Relaxed structures from a DFT study of Cl at the coincidence interface of Ir(111) with TiN(001)

They can include metastable forms and reference structures, such as a clean host or a free molecule. Learned potentials proposed many of the starting structures, and made any amorphous part.

A slab (ClIr96N44Ti44), relaxed in r2SCAN with the first 38 atoms held:
185
Lattice="-2.7187 9.4178 0 -10.8748 0 0 0 0 32.82" pbc="T T F"
N -5.937 3.401 12.62
N -4.242 0.839 12.66
N -7.629 5.966 12.664
N -11.836 6.86 12.755
N -9.361 8.602 12.848
N -13.565 9.404 12.761
Ti -6.284 1.342 12.916
N -8.371 1.734 12.872
Ti -3.92 2.897 12.92
Ti -7.946 3.894 12.921
N -10.057 4.355 12.94
N -3.48 5.051 12.913
Ti -5.589 5.459 12.915
N -5.197 7.61 12.901
Ti -2.211 0.412 13.002
Ti -10.405 1.964 12.961
N -1.811 2.458 12.957
Ti -12.258 4.905 12.988
Ti -9.641 6.406 12.987
Ti -3.129 7.415 12.988
Ti -7.311 8.134 12.992
Ti -11.398 8.884 12.959
Ir -7.953 2.192 15.015
Ir -2.466 2.212 15.036
Ir -3.888 4.589 14.987
Ir -5.247 6.966 15.037
Ir -9.377 4.56 15.053
Ir -9.305 9.245 15.056
Ir -5.199 2.216 15.267
Ir -6.604 4.586 15.267
Ir -10.712 6.916 15.329
Ir -7.972 6.931 15.275
Ir -6.56 9.273 15.293
Ir -3.856 9.263 15.343
Ir -10.679 2.202 15.418
Ir -12.03 4.558 15.425
Ir -2.5 6.92 15.391
Ir -12.048 9.262 15.391
N -2.087 0.415 6.53
N -6.296 1.271 6.501
N -10.503 2.131 6.549
N -3.811 2.981 6.518
N -8.035 3.839 6.512
N -5.548 5.546 6.509
N -9.761 6.403 6.523
N -3.079 7.259 6.536
N -7.281 8.116 6.506
N -11.49 8.978 6.527
Ti -5.921 3.41 6.643
N -12.224 4.69 6.553
Ti -4.182 0.846 6.652
Ti -8.407 1.704 6.686
Ti -1.714 2.558 6.711
Ti -10.137 4.264 6.707
Ti -3.44 5.114 6.699
Ti -7.662 5.971 6.651
Ti -11.859 6.831 6.688
Ti -5.176 7.681 6.683
Ti -9.388 8.55 6.671
Ti -13.588 9.407 6.689
N -4.193 0.84 8.61
Ti -6.3 1.263 8.638
N -5.923 3.409 8.592
Ti -8.03 3.842 8.649
Ti -5.545 5.555 8.646
N -7.653 5.977 8.61
N -11.856 6.835 8.649
Ti -7.28 8.116 8.639
N -9.383 8.544 8.644
Ti -2.094 0.406 8.669
N -8.4 1.697 8.658
Ti -10.503 2.127 8.705
N -1.719 2.551 8.704
Ti -3.815 2.979 8.655
N -10.13 4.268 8.693
Ti -12.226 4.691 8.708
N -3.447 5.122 8.681
Ti -9.753 6.413 8.662
Ti -3.083 7.263 8.682
N -5.182 7.692 8.663
Ti -11.484 8.974 8.673
N -13.586 9.402 8.651
Ti -4.189 0.824 10.709
Ti -8.388 1.711 10.732
Ti -5.922 3.411 10.676
Ti -7.658 5.993 10.711
Ti -11.842 6.849 10.745
Ti -9.366 8.563 10.72
Ti -2.725 9.399 10.749
N -2.1 0.399 10.815
N -6.306 1.268 10.756
N -10.501 2.133 10.847
Ti -1.73 2.544 10.841
N -3.815 2.977 10.778
N -8.036 3.838 10.771
Ti -10.124 4.277 10.811
Ti -3.45 5.106 10.775
N -5.542 5.547 10.769
N -9.746 6.417 10.8
N -3.092 7.262 10.819
Ti -5.193 7.666 10.75
N -7.281 8.115 10.782
N -11.47 8.981 10.799
N -12.222 4.689 10.858
Ir -6.641 1.391 17.387
Ir -8.01 3.75 17.402
Ir -5.249 3.783 17.434
Ir -6.609 6.122 17.447
Ir -3.892 1.448 17.458
Ir -1.19 1.411 17.54
Ir -2.559 3.762 17.49
Ir -9.363 6.105 17.484
Ir -3.92 6.134 17.472
Ir -10.701 8.487 17.533
Ir -7.987 8.465 17.473
Ir -5.258 8.496 17.498
Ir -9.334 1.425 17.554
Ir -10.688 3.769 17.574
Ir -12.05 6.108 17.588
Ir -2.535 8.462 17.58
Ir -10.694 0.634 19.731
Ir -7.965 0.634 19.714
Ir -5.263 0.636 19.655
Ir -2.557 0.637 19.711
Ir -9.321 2.987 19.739
Ir -6.619 2.982 19.652
Ir -3.916 2.987 19.696
Ir -1.193 2.984 19.718
Ir -10.681 5.338 19.75
Ir -7.974 5.332 19.667
Ir -5.267 5.334 19.681
Ir -2.56 5.332 19.717
Ir -12.045 7.69 19.744
Ir -9.331 7.693 19.703
Ir -6.622 7.698 19.667
Ir -3.918 7.683 19.713
Ir -10.7 2.203 21.945
Ir -7.969 2.203 21.931
Ir -5.265 2.203 21.92
Ir -2.544 2.198 21.929
Ir -12.059 4.558 21.938
Ir -9.325 4.56 21.943
Ir -6.616 4.553 21.926
Ir -3.91 4.559 21.93
Ir -7.97 6.905 21.923
Ir -5.274 6.913 21.914
Ir -2.545 6.907 21.943
Ir -12.055 9.27 21.94
Ir -9.329 9.26 21.925
Ir -6.622 9.267 21.924
Ir -3.902 9.253 21.922
Ir -10.687 6.912 21.951
Ir -9.334 1.417 24.138
Ir -6.616 1.414 24.133
Ir -3.907 1.415 24.129
Ir -10.698 3.772 24.139
Ir -7.974 3.769 24.142
Ir -5.262 3.766 24.137
Ir -2.546 3.77 24.134
Ir -12.056 6.122 24.142
Ir -6.62 6.121 24.126
Ir -10.69 8.481 24.141
Ir -7.978 8.474 24.128
Ir -5.265 8.476 24.123
Ir -2.544 8.482 24.129
Ir -1.186 1.441 24.171
Ir -9.355 6.11 24.185
Ir -3.884 6.112 24.176
Ir -10.695 0.622 26.308
Ir -7.97 0.629 26.315
Ir -5.262 0.619 26.31
Ir -2.554 0.615 26.305
Ir -1.187 2.934 26.331
Ir -9.301 2.962 26.305
Ir -6.618 2.985 26.318
Ir -3.939 2.963 26.3
Ir -7.961 5.335 26.316
Ir -5.278 5.338 26.309
Ir -10.653 5.363 26.337
Ir -2.589 5.369 26.337
Ir -12.057 7.737 26.3
Ir -9.324 7.704 26.314
Ir -6.622 7.693 26.304
Ir -3.914 7.708 26.304
Cl -12.067 4.558 28.221

A slab (ClIr95N44Ti44), relaxed in r2SCAN with the first 38 atoms held:
184
Lattice="-2.7187 9.4178 0 -10.8748 0 0 0 0 32.82" pbc="T T F"
N -5.937 3.401 12.62
N -4.242 0.839 12.66
N -7.629 5.966 12.664
N -11.836 6.86 12.755
N -9.361 8.602 12.848
N -13.565 9.404 12.761
Ti -6.284 1.342 12.916
N -8.371 1.734 12.872
Ti -3.92 2.897 12.92
Ti -7.946 3.894 12.921
N -10.057 4.355 12.94
N -3.48 5.051 12.913
Ti -5.589 5.459 12.915
N -5.197 7.61 12.901
Ti -2.211 0.412 13.002
Ti -10.405 1.964 12.961
N -1.811 2.458 12.957
Ti -12.258 4.905 12.988
Ti -9.641 6.406 12.987
Ti -3.129 7.415 12.988
Ti -7.311 8.134 12.992
Ti -11.398 8.884 12.959
Ir -7.953 2.192 15.015
Ir -2.466 2.212 15.036
Ir -3.888 4.589 14.987
Ir -5.247 6.966 15.037
Ir -9.377 4.56 15.053
Ir -9.305 9.245 15.056
Ir -5.199 2.216 15.267
Ir -6.604 4.586 15.267
Ir -10.712 6.916 15.329
Ir -7.972 6.931 15.275
Ir -6.56 9.273 15.293
Ir -3.856 9.263 15.343
Ir -10.679 2.202 15.418
Ir -12.03 4.558 15.425
Ir -2.5 6.92 15.391
Ir -12.048 9.262 15.391
N -2.087 0.414 6.53
N -6.296 1.271 6.501
N -10.503 2.131 6.549
N -3.81 2.981 6.518
N -8.035 3.839 6.512
N -5.548 5.546 6.509
N -9.761 6.403 6.523
N -3.079 7.259 6.537
N -7.28 8.116 6.506
N -11.49 8.978 6.527
Ti -5.921 3.41 6.643
N -12.223 4.69 6.553
Ti -4.181 0.846 6.652
Ti -8.407 1.703 6.686
Ti -1.714 2.558 6.711
Ti -10.137 4.263 6.707
Ti -3.439 5.114 6.699
Ti -7.662 5.971 6.651
Ti -11.859 6.83 6.688
Ti -5.176 7.681 6.683
Ti -9.388 8.55 6.672
Ti -13.588 9.407 6.689
N -4.193 0.84 8.61
Ti -6.3 1.263 8.638
N -5.923 3.409 8.592
Ti -8.03 3.842 8.649
Ti -5.545 5.554 8.647
N -7.653 5.977 8.61
N -11.856 6.835 8.649
Ti -7.28 8.116 8.639
N -9.382 8.544 8.644
Ti -2.094 0.406 8.669
N -8.4 1.697 8.658
Ti -10.502 2.127 8.705
N -1.719 2.551 8.704
Ti -3.815 2.979 8.655
N -10.13 4.268 8.693
Ti -12.226 4.691 8.708
N -3.447 5.122 8.681
Ti -9.752 6.413 8.663
Ti -3.083 7.263 8.682
N -5.182 7.691 8.663
Ti -11.484 8.974 8.673
N -13.585 9.402 8.651
Ti -4.189 0.824 10.708
Ti -8.388 1.712 10.732
Ti -5.921 3.411 10.676
Ti -7.658 5.992 10.71
Ti -11.842 6.849 10.745
Ti -9.366 8.563 10.72
Ti -2.725 9.398 10.75
N -2.1 0.399 10.814
N -6.306 1.267 10.756
N -10.501 2.133 10.847
Ti -1.73 2.544 10.84
N -3.815 2.977 10.778
N -8.036 3.837 10.771
Ti -10.124 4.277 10.811
Ti -3.449 5.106 10.776
N -5.542 5.547 10.769
N -9.746 6.417 10.8
N -3.092 7.261 10.819
Ti -5.193 7.665 10.751
N -7.281 8.115 10.782
N -11.469 8.981 10.799
N -12.222 4.689 10.859
Ir -6.647 1.39 17.387
Ir -8.019 3.747 17.396
Ir -5.258 3.781 17.441
Ir -3.9 1.442 17.456
Ir -1.199 1.411 17.534
Ir -2.567 3.76 17.485
Ir -9.368 6.1 17.494
Ir -6.622 6.118 17.463
Ir -3.932 6.129 17.456
Ir -10.709 8.483 17.533
Ir -7.996 8.463 17.467
Ir -5.263 8.494 17.497
Ir -9.341 1.421 17.554
Ir -10.696 3.765 17.578
Ir -12.06 6.107 17.587
Ir -2.544 8.46 17.58
Ir -6.626 2.974 19.646
Ir -10.707 0.63 19.73
Ir -7.974 0.63 19.713
Ir -5.271 0.631 19.653
Ir -2.565 0.632 19.708
Ir -9.331 2.981 19.736
Ir -3.925 2.982 19.698
Ir -1.204 2.978 19.715
Ir -7.973 5.325 19.673
Ir -5.273 5.328 19.676
Ir -2.573 5.328 19.712
Ir -12.054 7.691 19.741
Ir -9.337 7.688 19.697
Ir -6.631 7.704 19.684
Ir -3.929 7.687 19.714
Ir -10.7 5.33 19.758
Ir -10.711 2.21 21.947
Ir -7.976 2.201 21.929
Ir -5.267 2.2 21.928
Ir -2.56 2.199 21.923
Ir -6.623 4.544 21.926
Ir -3.913 4.543 21.933
Ir -12.065 4.555 21.941
Ir -9.323 4.555 21.926
Ir -10.702 6.909 21.945
Ir -7.983 6.901 21.938
Ir -5.274 6.887 21.904
Ir -2.555 6.902 21.933
Ir -12.065 9.268 21.938
Ir -9.336 9.261 21.917
Ir -6.63 9.256 21.921
Ir -3.919 9.257 21.937
Ir -9.351 1.418 24.133
Ir -6.607 1.421 24.142
Ir -1.222 1.428 24.14
Ir -7.987 3.77 24.123
Ir -12.069 6.123 24.123
Ir -9.352 6.11 24.137
Ir -6.633 6.122 24.118
Ir -3.923 6.088 24.137
Ir -10.701 8.486 24.128
Ir -7.989 8.478 24.114
Ir -2.559 8.48 24.125
Ir -3.915 1.441 24.178
Ir -5.244 3.741 24.193
Ir -2.581 3.75 24.188
Ir -10.735 3.764 24.166
Ir -5.282 8.496 24.154
Ir -10.674 0.605 26.294
Ir -7.983 0.617 26.313
Ir -5.318 0.569 26.279
Ir -2.556 0.581 26.324
Ir -9.333 2.98 26.308
Ir -6.679 2.983 26.286
Ir -1.144 3.001 26.332
Ir -7.986 5.331 26.302
Ir -10.72 5.358 26.298
Ir -5.299 5.351 26.276
Ir -2.543 5.414 26.277
Ir -12.072 7.684 26.3
Ir -9.352 7.697 26.306
Ir -6.639 7.673 26.296
Ir -3.92 7.686 26.302
Cl -2.392 2.099 28.148

A slab (ClIr95N44Ti44), relaxed in r2SCAN with the first 38 atoms held:
184
Lattice="-2.7187 9.4178 0 -10.8748 0 0 0 0 32.82" pbc="T T F"
N -5.937 3.401 12.62
N -4.242 0.839 12.66
N -7.629 5.966 12.664
N -11.836 6.86 12.755
N -9.361 8.602 12.848
N -13.565 9.404 12.761
Ti -6.284 1.342 12.916
N -8.371 1.734 12.872
Ti -3.92 2.897 12.92
Ti -7.946 3.894 12.921
N -10.057 4.355 12.94
N -3.48 5.051 12.913
Ti -5.589 5.459 12.915
N -5.197 7.61 12.901
Ti -2.211 0.412 13.002
Ti -10.405 1.964 12.961
N -1.811 2.458 12.957
Ti -12.258 4.905 12.988
Ti -9.641 6.406 12.987
Ti -3.129 7.415 12.988
Ti -7.311 8.134 12.992
Ti -11.398 8.884 12.959
Ir -7.953 2.192 15.015
Ir -2.466 2.212 15.036
Ir -3.888 4.589 14.987
Ir -5.247 6.966 15.037
Ir -9.377 4.56 15.053
Ir -9.305 9.245 15.056
Ir -5.199 2.216 15.267
Ir -6.604 4.586 15.267
Ir -10.712 6.916 15.329
Ir -7.972 6.931 15.275
Ir -6.56 9.273 15.293
Ir -3.856 9.263 15.343
Ir -10.679 2.202 15.418
Ir -12.03 4.558 15.425
Ir -2.5 6.92 15.391
Ir -12.048 9.262 15.391
Cl -4.167 0.841 4.091
Ti -4.179 0.847 6.443
N -6.319 1.278 6.542
N -8.037 3.838 6.522
N -5.547 5.547 6.52
N -9.76 6.401 6.533
N -3.076 7.259 6.545
N -7.281 8.089 6.547
N -11.488 8.976 6.537
N -2.066 0.409 6.574
N -10.503 2.13 6.557
N -3.809 3.006 6.558
Ti -5.915 3.398 6.637
N -12.224 4.691 6.561
Ti -8.409 1.707 6.688
Ti -1.719 2.551 6.703
Ti -10.139 4.264 6.705
Ti -3.443 5.121 6.7
Ti -7.657 5.965 6.652
Ti -11.857 6.831 6.686
Ti -5.181 7.694 6.676
Ti -9.382 8.555 6.664
Ti -13.582 9.405 6.689
N -4.191 0.839 8.581
Ti -6.266 1.259 8.632
Ti -3.821 2.94 8.649
N -5.923 3.408 8.589
Ti -8.033 3.829 8.65
Ti -5.545 5.553 8.645
N -7.651 5.979 8.608
N -11.854 6.837 8.648
Ti -7.275 8.153 8.634
N -9.38 8.543 8.639
N -13.588 9.406 8.649
Ti -2.121 0.412 8.665
N -8.395 1.692 8.657
Ti -10.508 2.127 8.705
N -1.721 2.551 8.699
N -10.132 4.265 8.691
Ti -12.228 4.695 8.706
N -3.449 5.119 8.679
Ti -9.75 6.407 8.661
Ti -3.08 7.276 8.681
N -5.182 7.692 8.659
Ti -11.477 8.974 8.673
Ti -4.19 0.819 10.723
Ti -8.392 1.717 10.732
Ti -5.918 3.406 10.675
Ti -7.655 5.985 10.71
Ti -11.844 6.846 10.746
Ti -5.194 7.669 10.749
Ti -9.368 8.563 10.717
N -2.102 0.4 10.813
N -6.304 1.265 10.756
N -10.501 2.133 10.847
Ti -1.73 2.543 10.835
N -3.815 2.974 10.777
N -8.035 3.839 10.772
Ti -10.124 4.281 10.811
Ti -3.451 5.116 10.774
N -5.542 5.547 10.77
N -9.745 6.418 10.8
N -3.092 7.26 10.82
N -7.282 8.116 10.78
N -11.469 8.981 10.799
Ti -2.718 9.392 10.751
N -12.223 4.689 10.858
Ir -6.644 1.391 17.385
Ir -8.015 3.749 17.4
Ir -5.254 3.78 17.433
Ir -3.896 1.444 17.456
Ir -1.195 1.412 17.535
Ir -2.564 3.762 17.487
Ir -9.364 6.102 17.495
Ir -6.614 6.123 17.457
Ir -3.927 6.131 17.462
Ir -10.705 8.484 17.534
Ir -7.992 8.465 17.471
Ir -5.26 8.496 17.498
Ir -9.337 1.422 17.553
Ir -10.692 3.767 17.577
Ir -12.056 6.107 17.588
Ir -2.54 8.461 17.579
Ir -6.623 2.98 19.648
Ir -10.702 0.631 19.727
Ir -7.969 0.632 19.713
Ir -5.269 0.635 19.653
Ir -2.563 0.635 19.706
Ir -9.324 2.985 19.735
Ir -3.923 2.986 19.698
Ir -1.201 2.981 19.714
Ir -7.97 5.328 19.677
Ir -5.273 5.333 19.677
Ir -2.57 5.331 19.713
Ir -12.05 7.693 19.742
Ir -9.334 7.69 19.699
Ir -6.629 7.703 19.686
Ir -3.926 7.685 19.712
Ir -10.694 5.333 19.759
Ir -10.708 2.208 21.938
Ir -7.971 2.203 21.93
Ir -5.265 2.202 21.924
Ir -2.557 2.201 21.926
Ir -9.334 4.55 21.947
Ir -6.623 4.548 21.921
Ir -3.914 4.547 21.927
Ir -12.067 4.557 21.938
Ir -10.7 6.913 21.949
Ir -7.981 6.903 21.939
Ir -5.27 6.903 21.923
Ir -2.55 6.902 21.933
Ir -12.061 9.271 21.939
Ir -9.332 9.264 21.919
Ir -6.63 9.263 21.92
Ir -3.911 9.261 21.927
Ir -9.343 1.417 24.136
Ir -6.6 1.421 24.146
Ir -1.215 1.427 24.136
Ir -10.71 3.777 24.132
Ir -7.974 3.769 24.134
Ir -12.064 6.125 24.13
Ir -9.342 6.117 24.143
Ir -6.627 6.114 24.121
Ir -3.912 6.085 24.144
Ir -10.696 8.489 24.134
Ir -7.982 8.477 24.12
Ir -5.275 8.471 24.118
Ir -2.551 8.479 24.127
Ir -3.91 1.446 24.182
Ir -5.239 3.74 24.19
Ir -2.58 3.751 24.191
Ir -10.713 0.632 26.305
Ir -7.978 0.614 26.314
Ir -5.284 0.58 26.286
Ir -2.527 0.596 26.276
Ir -9.344 2.984 26.312
Ir -6.67 2.982 26.292
Ir -1.146 2.976 26.282
Ir -10.717 5.349 26.304
Ir -7.98 5.329 26.308
Ir -5.291 5.356 26.281
Ir -2.533 5.378 26.283
Ir -12.07 7.68 26.3
Ir -9.34 7.709 26.311
Ir -6.619 7.68 26.3
Ir -3.917 7.698 26.305
